Relaxed structures from a DFT study of CH4 adsorbed on Ru/Si-terminated CsCl-type RuSi(110)

They can include metastable forms and reference structures, such as a clean host or a free molecule. Learned potentials proposed many of the starting structures, and made any amorphous part.

A slab (CH4Ru32Si32), relaxed in rev-vdW-DF2 with the first 32 atoms held:
69
Lattice="10.1525 0 0 -3.3842 9.5719 0 0 0 25" pbc="T T F"
Ru 0.846 1.196 6
Si 3.384 1.196 6
Ru 5.922 1.196 6
Si 8.46 1.196 6
Si 0 3.59 6
Ru 2.538 3.59 6
Si 5.076 3.59 6
Ru 7.614 3.59 6
Ru -0.846 5.982 6
Si 1.692 5.982 6
Ru 4.23 5.982 6
Si 6.768 5.982 6
Si -1.692 8.375 6
Ru 0.846 8.375 6
Si 3.384 8.375 6
Ru 5.922 8.375 6
Si 0 0 8.072
Ru 2.538 0 8.072
Si 5.076 0 8.072
Ru 7.614 0 8.072
Ru -0.846 2.393 8.072
Si 1.692 2.393 8.072
Ru 4.23 2.393 8.072
Si 6.768 2.393 8.072
Si -1.692 4.786 8.072
Ru 0.846 4.786 8.072
Si 3.384 4.786 8.072
Ru 5.922 4.786 8.072
Ru -2.538 7.179 8.072
Si 0 7.179 8.072
Ru 2.538 7.179 8.072
Si 5.076 7.179 8.072
Ru 0.847 1.197 10.09
Ru 5.922 1.197 10.09
Ru 2.536 3.591 10.092
Ru 7.614 3.59 10.09
Ru -0.844 5.981 10.092
Ru 4.231 5.982 10.091
Ru 0.846 8.375 10.091
Ru 5.923 8.375 10.09
Si 3.384 1.196 10.184
Si 8.46 1.196 10.182
Si 0 3.589 10.184
Si 5.076 3.589 10.184
Si 1.692 5.982 10.183
Si 6.768 5.983 10.184
Si -1.693 8.375 10.184
Si 3.384 8.376 10.182
Ru 2.538 -0.001 12.127
Ru 7.614 0 12.125
Ru 4.229 2.394 12.126
Ru 9.305 2.39 12.125
Ru 0.844 4.785 12.129
Ru 5.923 4.786 12.127
Ru -2.538 7.178 12.126
Ru 2.54 7.181 12.125
Si 5.077 0.002 12.274
Si 1.69 2.389 12.268
Si 6.767 2.392 12.274
Si 3.388 4.788 12.265
Si 8.458 4.784 12.268
Si 0.001 7.182 12.267
Si 5.077 7.18 12.275
Si 6.767 9.57 12.274
H 0.682 4.673 15.142
H 1.704 6.062 15.624
H 2.348 4.394 15.736
C 1.452 5.017 15.846
H 1.069 4.938 16.871

A slab (CH4Ru32Si32), relaxed in rev-vdW-DF2 with the first 32 atoms held:
69
Lattice="10.1525 0 0 -3.3842 9.5719 0 0 0 25" pbc="T T F"
Ru 0.846 1.196 6
Si 3.384 1.196 6
Ru 5.922 1.196 6
Si 8.46 1.196 6
Si 0 3.59 6
Ru 2.538 3.59 6
Si 5.076 3.59 6
Ru 7.614 3.59 6
Ru -0.846 5.982 6
Si 1.692 5.982 6
Ru 4.23 5.982 6
Si 6.768 5.982 6
Si -1.692 8.375 6
Ru 0.846 8.375 6
Si 3.384 8.375 6
Ru 5.922 8.375 6
Si 0 0 8.072
Ru 2.538 0 8.072
Si 5.076 0 8.072
Ru 7.614 0 8.072
Ru -0.846 2.393 8.072
Si 1.692 2.393 8.072
Ru 4.23 2.393 8.072
Si 6.768 2.393 8.072
Si -1.692 4.786 8.072
Ru 0.846 4.786 8.072
Si 3.384 4.786 8.072
Ru 5.922 4.786 8.072
Ru -2.538 7.179 8.072
Si 0 7.179 8.072
Ru 2.538 7.179 8.072
Si 5.076 7.179 8.072
Ru 0.846 1.196 10.091
Ru 5.924 1.195 10.091
Ru 2.539 3.589 10.09
Ru 7.614 3.59 10.09
Ru -0.847 5.983 10.09
Ru 4.231 5.983 10.09
Ru 0.846 8.376 10.09
Ru 5.921 8.377 10.092
Si 3.384 1.197 10.184
Si 8.461 1.196 10.183
Si 0 3.59 10.182
Si 5.076 3.59 10.184
Si 1.692 5.982 10.182
Si 6.769 5.982 10.184
Si -1.692 8.375 10.184
Si 3.384 8.375 10.184
Ru 2.538 0 12.127
Ru -0.844 2.396 12.125
Ru 4.232 2.392 12.126
Ru 0.846 4.786 12.125
Ru 5.922 4.786 12.127
Ru -2.539 7.179 12.126
Ru 2.537 7.177 12.126
Ru 4.23 9.57 12.129
Si 0.003 0.002 12.266
Si 1.694 2.394 12.274
Si 6.769 2.397 12.263
Si -1.691 4.788 12.275
Si 3.384 4.784 12.274
Si -0.001 7.177 12.274
Si 5.075 7.176 12.27
Si 1.689 9.569 12.269
H 4.212 9.524 15.17
H 8.683 1.306 15.605
H 6.907 1.512 15.716
C 7.737 0.806 15.847
H 7.76 0.45 16.884

A slab (CH4Ru32Si32), relaxed in rev-vdW-DF2 with the first 32 atoms held:
69
Lattice="10.1525 0 0 -3.3842 9.5719 0 0 0 25" pbc="T T F"
Ru 0.846 1.196 6
Si 3.384 1.196 6
Ru 5.922 1.196 6
Si 8.46 1.196 6
Si 0 3.59 6
Ru 2.538 3.59 6
Si 5.076 3.59 6
Ru 7.614 3.59 6
Ru -0.846 5.982 6
Si 1.692 5.982 6
Ru 4.23 5.982 6
Si 6.768 5.982 6
Si -1.692 8.375 6
Ru 0.846 8.375 6
Si 3.384 8.375 6
Ru 5.922 8.375 6
Si 0 0 8.072
Ru 2.538 0 8.072
Si 5.076 0 8.072
Ru 7.614 0 8.072
Ru -0.846 2.393 8.072
Si 1.692 2.393 8.072
Ru 4.23 2.393 8.072
Si 6.768 2.393 8.072
Si -1.692 4.786 8.072
Ru 0.846 4.786 8.072
Si 3.384 4.786 8.072
Ru 5.922 4.786 8.072
Ru -2.538 7.179 8.072
Si 0 7.179 8.072
Ru 2.538 7.179 8.072
Si 5.076 7.179 8.072
Ru 0.846 1.197 10.091
Ru 5.92 1.198 10.092
Ru 2.54 3.588 10.091
Ru 7.614 3.589 10.09
Ru -0.846 5.982 10.09
Ru 4.229 5.982 10.091
Ru 0.846 8.376 10.091
Ru 5.922 8.376 10.09
Si 3.384 1.196 10.183
Si 8.46 1.196 10.183
Si 0 3.59 10.184
Si 5.077 3.59 10.183
Si 1.692 5.983 10.184
Si 6.769 5.983 10.182
Si -1.692 8.375 10.182
Si 3.384 8.375 10.184
Ru 7.614 0 12.126
Ru -0.847 2.393 12.127
Ru 4.232 2.394 12.129
Ru 0.848 4.785 12.126
Ru 5.924 4.788 12.126
Ru -2.538 7.179 12.125
Ru 2.538 7.18 12.127
Ru -0.848 9.57 12.125
Si 1.688 2.39 12.264
Si 6.771 2.395 12.269
Si -1.691 4.787 12.274
Si 3.386 4.79 12.268
Si 0 7.177 12.274
Si 5.077 7.18 12.274
Si 1.691 9.569 12.268
Si 6.767 9.571 12.275
H 4.357 2.501 15.171
H 3.228 1.183 15.613
H 2.705 2.892 15.741
C 3.551 2.203 15.857
H 3.919 2.239 16.889

A slab (CH4Ru32Si32), relaxed in rev-vdW-DF2 with the first 32 atoms held:
69
Lattice="10.1525 0 0 -3.3842 9.5719 0 0 0 25" pbc="T T F"
Ru 0.846 1.196 6
Si 3.384 1.196 6
Ru 5.922 1.196 6
Si 8.46 1.196 6
Si 0 3.59 6
Ru 2.538 3.59 6
Si 5.076 3.59 6
Ru 7.614 3.59 6
Ru -0.846 5.982 6
Si 1.692 5.982 6
Ru 4.23 5.982 6
Si 6.768 5.982 6
Si -1.692 8.375 6
Ru 0.846 8.375 6
Si 3.384 8.375 6
Ru 5.922 8.375 6
Si 0 0 8.072
Ru 2.538 0 8.072
Si 5.076 0 8.072
Ru 7.614 0 8.072
Ru -0.846 2.393 8.072
Si 1.692 2.393 8.072
Ru 4.23 2.393 8.072
Si 6.768 2.393 8.072
Si -1.692 4.786 8.072
Ru 0.846 4.786 8.072
Si 3.384 4.786 8.072
Ru 5.922 4.786 8.072
Ru -2.538 7.179 8.072
Si 0 7.179 8.072
Ru 2.538 7.179 8.072
Si 5.076 7.179 8.072
Ru 0.846 1.197 10.09
Ru 5.921 1.198 10.091
Ru 2.54 3.588 10.092
Ru 7.615 3.589 10.091
Ru -0.846 5.982 10.09
Ru 4.23 5.982 10.091
Ru 0.847 8.376 10.091
Ru 5.922 8.376 10.09
Si 3.384 1.196 10.184
Si 8.461 1.196 10.184
Si 0 3.59 10.184
Si 5.076 3.59 10.183
Si 1.692 5.982 10.184
Si 6.769 5.983 10.182
Si -1.692 8.375 10.182
Si 3.384 8.375 10.184
Ru 7.613 0.001 12.126
Ru -0.845 2.393 12.127
Ru 4.229 2.392 12.129
Ru 0.847 4.786 12.126
Ru 5.924 4.788 12.125
Ru -2.539 7.179 12.125
Ru 2.538 7.178 12.127
Ru -0.847 9.57 12.126
Si 1.69 2.391 12.269
Si 6.772 2.395 12.264
Si -1.691 4.787 12.275
Si 3.385 4.789 12.267
Si -0.001 7.178 12.274
Si 5.077 7.181 12.274
Si 1.691 9.568 12.269
Si 6.767 9.571 12.274
H 4.188 2.329 15.169
H 5.244 3.699 15.63
H 5.864 2.02 15.717
C 4.982 2.658 15.854
H 4.625 2.579 16.888

A slab (CH4Ru32Si32), relaxed in rev-vdW-DF2 with the first 32 atoms held:
69
Lattice="10.1525 0 0 -3.3842 9.5719 0 0 0 25" pbc="T T F"
Ru 0.846 1.196 6
Si 3.384 1.196 6
Ru 5.922 1.196 6
Si 8.46 1.196 6
Si 0 3.59 6
Ru 2.538 3.59 6
Si 5.076 3.59 6
Ru 7.614 3.59 6
Ru -0.846 5.982 6
Si 1.692 5.982 6
Ru 4.23 5.982 6
Si 6.768 5.982 6
Si -1.692 8.375 6
Ru 0.846 8.375 6
Si 3.384 8.375 6
Ru 5.922 8.375 6
Si 0 0 8.072
Ru 2.538 0 8.072
Si 5.076 0 8.072
Ru 7.614 0 8.072
Ru -0.846 2.393 8.072
Si 1.692 2.393 8.072
Ru 4.23 2.393 8.072
Si 6.768 2.393 8.072
Si -1.692 4.786 8.072
Ru 0.846 4.786 8.072
Si 3.384 4.786 8.072
Ru 5.922 4.786 8.072
Ru -2.538 7.179 8.072
Si 0 7.179 8.072
Ru 2.538 7.179 8.072
Si 5.076 7.179 8.072
Ru 0.848 1.195 10.092
Ru 5.922 1.196 10.09
Ru 2.537 3.589 10.09
Ru 7.615 3.589 10.09
Ru -0.846 5.982 10.091
Ru 4.23 5.983 10.09
Ru 0.844 8.376 10.092
Ru 5.922 8.376 10.091
Si 3.384 1.197 10.184
Si 8.46 1.197 10.184
Si 0 3.589 10.184
Si 5.077 3.59 10.182
Si 1.692 5.982 10.184
Si 6.768 5.982 10.182
Si -1.692 8.375 10.183
Si 3.384 8.375 10.184
Ru 2.54 0.002 12.129
Ru 7.614 0 12.127
Ru -0.845 2.392 12.126
Ru 4.231 2.395 12.126
Ru 0.846 4.786 12.127
Ru 5.923 4.786 12.125
Ru 2.538 7.179 12.126
Ru 7.613 7.176 12.125
Si 5.079 0.002 12.27
Si 1.694 2.396 12.27
Si 6.77 2.394 12.274
Si -1.692 4.784 12.274
Si 3.385 4.787 12.274
Si 0 7.176 12.265
Si 5.075 7.178 12.274
Si 6.765 9.57 12.264
H -0.753 9.533 15.176
H -1.651 8.033 15.563
H 0.939 0.056 15.754
C -1.498 9.082 15.847
H -1.137 9.139 16.881
